Relaxed structures: Fm-3m PbS(100) on Pnnm FeAs2(101)

2 cells of PbS(100) on 1 of FeAs2(101), with [010] along [010]; the film is strained by +0.5% and +0.1% in the plane and +0.1% along its normal. The learned potential PET-MAD placed the film on the substrate, for up to three pairs of terminations. DFT then relaxed up to 6 Å on each side of the interface, with the rest of the substrate held and the rest of the film rigid, and the same atoms of each slab alone.

The interface (36 As, 18 Fe, 16 Pb and 16 S atoms), relaxed in r2SCAN+rVV10:
86
Lattice="5.9521 0 0 0 5.9724 0 0 0 57.6" pbc="T T F"
As 0.867 1.219 6.802
As 2.109 4.206 6.796
Fe 2.918 2.101 7.226
Fe 0.061 5.087 7.224
As 5.118 2.955 7.372
As 3.812 5.944 7.372
As 2.159 2.828 9.239
As 0.819 5.809 9.24
Fe 2.988 0.652 9.672
Fe 5.941 3.637 9.674
As 5.124 1.507 10.077
As 3.806 4.496 10.078
As 2.158 1.445 11.714
As 0.818 4.431 11.714
Fe 0 2.266 12.163
Fe 2.976 5.252 12.163
As 5.134 0.1 12.612
As 3.794 3.087 12.612
As 2.158 0.072 14.228
As 0.818 3.058 14.228
Fe 0 0.893 14.676
Fe 2.976 3.879 14.676
As 3.794 1.714 15.124
As 5.134 4.7 15.124
As 0.818 1.685 16.74
As 2.158 4.671 16.74
Fe 2.976 2.506 17.189
Fe 0 5.492 17.189
As 3.794 0.341 17.637
As 5.134 3.327 17.637
As 0.818 0.312 19.253
As 2.158 3.298 19.253
Fe 2.976 1.133 19.702
Fe 0 4.119 19.702
As 5.134 1.954 20.15
As 3.794 4.94 20.15
As 2.158 1.925 21.766
As 0.818 4.911 21.766
Fe 0 2.746 22.215
Fe 2.976 5.732 22.215
As 5.134 0.581 22.663
As 3.794 3.567 22.663
As 2.155 0.532 24.289
As 0.821 3.518 24.289
Fe 0.009 1.379 24.726
Fe 2.967 4.365 24.726
As 3.809 2.191 25.153
As 5.12 5.178 25.153
As 0.862 2.036 26.89
As 2.113 5.022 26.89
Fe 3.024 2.908 27.181
Fe 5.904 5.895 27.181
As 3.773 0.757 27.652
As 5.154 3.743 27.652
Pb 0.15 0.334 29.881
Pb 2.825 3.32 29.88
S 3.138 0.23 30.046
S 5.791 3.216 30.045
S 5.949 0.207 32.932
S 2.986 3.192 32.935
Pb 3.034 0.284 32.959
Pb 5.895 3.27 32.959
Pb 0.002 0.234 35.904
S 2.978 0.234 35.904
S 0.002 3.22 35.904
Pb 2.978 3.22 35.904
S 0.002 0.234 38.88
Pb 2.978 0.234 38.88
Pb 0.002 3.22 38.88
S 2.978 3.22 38.88
Pb 0.002 0.234 41.856
S 2.978 0.234 41.856
S 0.002 3.22 41.856
Pb 2.978 3.22 41.856
S 0.002 0.234 44.832
Pb 2.978 0.234 44.832
Pb 0.002 3.22 44.832
S 2.978 3.22 44.832
Pb 0.006 0.231 47.942
Pb 2.982 3.217 47.942
S 2.984 0.225 47.982
S 0.008 3.211 47.982
S 0.011 0.223 50.712
S 2.987 3.209 50.712
Pb 2.976 0.233 50.752
Pb 0 3.219 50.752

The strained slab of Fm-3m PbS(100) alone (16 Pb and 16 S atoms), relaxed in r2SCAN+rVV10:
32
Lattice="5.9521 0 0 0 5.9724 0 0 0 34.56" pbc="T T F"
S 3.007 0.317 6.944
Pb 5.924 0.306 6.92
Pb 2.98 3.177 6.919
S 5.942 3.16 6.946
S 0 0.251 9.702
Pb 2.975 0.254 9.733
S 2.978 3.226 9.7
Pb 5.95 3.227 9.733
S 2.972 0.251 12.817
Pb 5.948 0.251 12.817
Pb 2.972 3.237 12.817
S 5.948 3.237 12.817
Pb 2.972 0.251 15.793
S 5.948 0.251 15.793
S 2.972 3.237 15.793
Pb 5.948 3.237 15.793
S 2.972 0.251 18.769
Pb 5.948 0.251 18.769
Pb 2.972 3.237 18.769
S 5.948 3.237 18.769
Pb 2.972 0.251 21.745
S 5.948 0.251 21.745
S 2.972 3.237 21.745
Pb 5.948 3.237 21.745
Pb 0 0.248 24.855
S 2.979 0.242 24.895
S 0.003 3.228 24.895
Pb 2.976 3.234 24.855
S 0.005 0.24 27.625
S 2.981 3.226 27.625
Pb 2.971 0.25 27.665
Pb 5.947 3.236 27.665
